Relaxed structures: Y7Co2Te2

In Y7Co2Te2, a fraction x of the Co atoms was replaced by Ir. Every composition used one cell of 11 atoms with 2 of these sites, and the atoms and the lattice relaxed.

Y7Co2Te2 (Imm2), relaxed in PBEsol (VASP):
{"group": "Imm2", "cell": {"a": 3.801, "b": 15.48, "c": 9.371}, "sites": [["Co", "4d", 0, 0.237, 0.9283], ["Te", "2a", 0, 0, 0.6623], ["Te", "2b", 0, 0.5, 0.7626], ["Y", "2a", 0, 0, 0.9976], ["Y", "4d", 0, 0.1328, 0.4162], ["Y", "4d", 0, 0.3151, 0.6198], ["Y", "4d", 0, 0.3518, 0.2664]]}

Y7CoIrTe2 (Cm), relaxed in PBEsol (VASP):
{"group": "Cm", "cell": {"a": 18.101, "b": 3.855, "c": 9.371, "beta": 120.92}, "sites": [["Co", "2a", 0.2617, 0.5, 0.6942], ["Ir", "2a", 0.2375, 0, 0.16], ["Te", "2a", 0.0017, 0.5, 0.2635], ["Te", "2a", 0.4983, 0.5, 0.6609], ["Y", "2a", 0.0001, 0, 0.9982], ["Y", "2a", 0.1331, 0, 0.5496], ["Y", "2a", 0.1457, 0.5, 0.9064], ["Y", "2a", 0.1847, 0.5, 0.3077], ["Y", "2a", 0.3154, 0, 0.9376], ["Y", "2a", 0.3513, 0, 0.6208], ["Y", "2a", 0.3705, 0.5, 0.2852]]}

Y7Ir2Te2 (Imm2), relaxed in PBEsol (VASP):
{"group": "Imm2", "cell": {"a": 3.908, "b": 15.58, "c": 9.345}, "sites": [["Ir", "4d", 0, 0.2387, 0.927], ["Te", "2a", 0, 0, 0.6632], ["Te", "2b", 0, 0.5, 0.7612], ["Y", "2a", 0, 0, 0.9986], ["Y", "4d", 0, 0.1299, 0.4152], ["Y", "4d", 0, 0.316, 0.6249], ["Y", "4d", 0, 0.3532, 0.2634]]}
